Relaxed structures from a DFT study of these cases:
- a 2-atom Al cluster on 4H-SiC(0001), with one H on each top Si atom
- a single Al adatom on 4H-SiC(0001), with one H on each top Si atom
- a 3-atom Al cluster on 4H-SiC(0001), with one H on each top Si atom
- a 4-atom Al cluster on 4H-SiC(0001), with one H on each top Si atom
- a 5-atom Al cluster on 4H-SiC(0001), with one H on each top Si atom
- a 6-atom Al cluster on 4H-SiC(0001), with one H on each top Si atom

They can include metastable forms and reference structures, such as a clean host or a free molecule. Learned potentials proposed many of the starting structures, and made any amorphous part.

A slab (Al6C48H24Si48), relaxed in rev-vdW-DF2 with the first 36 atoms held:
126
Lattice="10.6518 0 0 -5.3259 9.2248 0 0 0 29.3" pbc="T T F"
H 0 0 2
H 5.326 0 2
H 2.663 1.537 2
H 7.989 1.537 2
H 0 3.075 2
H 5.326 3.075 2
H -2.663 4.612 2
H 2.663 4.612 2
H 0 6.15 2
H 5.326 6.15 2
H -2.663 7.687 2
H 2.663 7.687 2
C 0 0 3.098
C 5.326 0 3.098
C 2.663 1.537 3.098
C 7.989 1.537 3.098
C 0 3.075 3.098
C 5.326 3.075 3.098
C -2.663 4.612 3.098
C 2.663 4.612 3.098
C 0 6.15 3.098
C 5.326 6.15 3.098
C -2.663 7.687 3.098
C 2.663 7.687 3.098
Si 3.551 0 3.729
Si 8.876 0 3.729
Si 0.888 1.537 3.729
Si 6.214 1.537 3.729
Si -1.775 3.075 3.729
Si 3.551 3.075 3.729
Si 0.888 4.612 3.729
Si 6.214 4.612 3.729
Si -1.775 6.15 3.729
Si 3.551 6.15 3.729
Si -4.438 7.687 3.729
Si 0.888 7.687 3.729
C 3.551 0 5.624
C 8.876 0 5.624
C 0.889 1.538 5.624
C 6.214 1.537 5.625
C -1.775 3.075 5.624
C 3.552 3.075 5.625
C 0.889 4.612 5.624
C 6.214 4.612 5.625
C -1.776 6.149 5.624
C 3.551 6.15 5.624
C -4.438 7.687 5.624
C 0.888 7.687 5.624
Si 0 0 6.257
Si 5.326 0 6.26
Si 2.664 1.537 6.26
Si 7.989 1.538 6.26
Si 0 3.075 6.258
Si 5.327 3.075 6.261
Si -2.663 4.612 6.26
Si 2.664 4.612 6.26
Si 0 6.149 6.259
Si 5.326 6.149 6.26
Si -2.663 7.687 6.258
Si 2.663 7.687 6.258
C 0 0 8.146
C 0.001 3.075 8.147
C 0.001 6.149 8.147
C -2.663 7.687 8.148
C 2.663 7.687 8.147
C 5.326 0 8.151
C 2.664 1.538 8.152
C 7.989 1.537 8.152
C 5.326 3.075 8.154
C -2.663 4.612 8.151
C 2.665 4.612 8.151
C 5.326 6.15 8.152
Si -0.885 1.538 8.786
Si 4.439 1.537 8.793
Si 1.775 3.076 8.79
Si 7.101 3.075 8.793
Si -0.886 4.612 8.789
Si 4.439 4.612 8.793
Si -3.549 6.15 8.79
Si 1.775 6.15 8.789
Si -0.888 7.685 8.789
Si 4.437 7.689 8.787
Si -3.552 9.223 8.787
Si 1.775 9.223 8.79
C -0.883 1.538 10.684
C 4.44 1.537 10.698
C 1.777 3.076 10.689
C 7.1 3.075 10.698
C -0.884 4.612 10.686
C 4.439 4.611 10.698
C -3.55 6.149 10.689
C 1.775 6.152 10.687
C -0.89 7.684 10.686
C 4.436 7.691 10.684
C -3.552 9.221 10.684
C 1.774 9.224 10.689
Si 0 0 11.311
Si 2.658 1.534 11.304
Si 7.995 1.533 11.302
Si 0.001 3.076 11.314
Si 5.326 3.074 11.32
Si -2.657 4.615 11.317
Si 2.658 4.616 11.319
Si 0 6.149 11.315
Si 5.326 6.157 11.303
Si -2.663 7.687 11.315
Si 2.662 7.687 11.315
Si -0.001 9.217 11.318
H 0.001 0 12.812
H 2.658 1.531 12.811
H 7.996 1.537 12.81
H -0.001 3.071 12.815
H 5.326 3.074 12.848
H -2.65 4.617 12.816
H 2.653 4.62 12.818
H -0.001 6.149 12.815
H 5.323 6.156 12.81
H -2.666 7.69 12.815
H 2.667 7.688 12.816
H -0.002 9.21 12.817
Al 6.754 2.136 15.049
Al 3.805 2.312 15.064
Al 5.434 4.78 15.059
Al 5.241 1.393 16.99
Al 6.848 3.829 16.983
Al 3.932 4.003 16.996
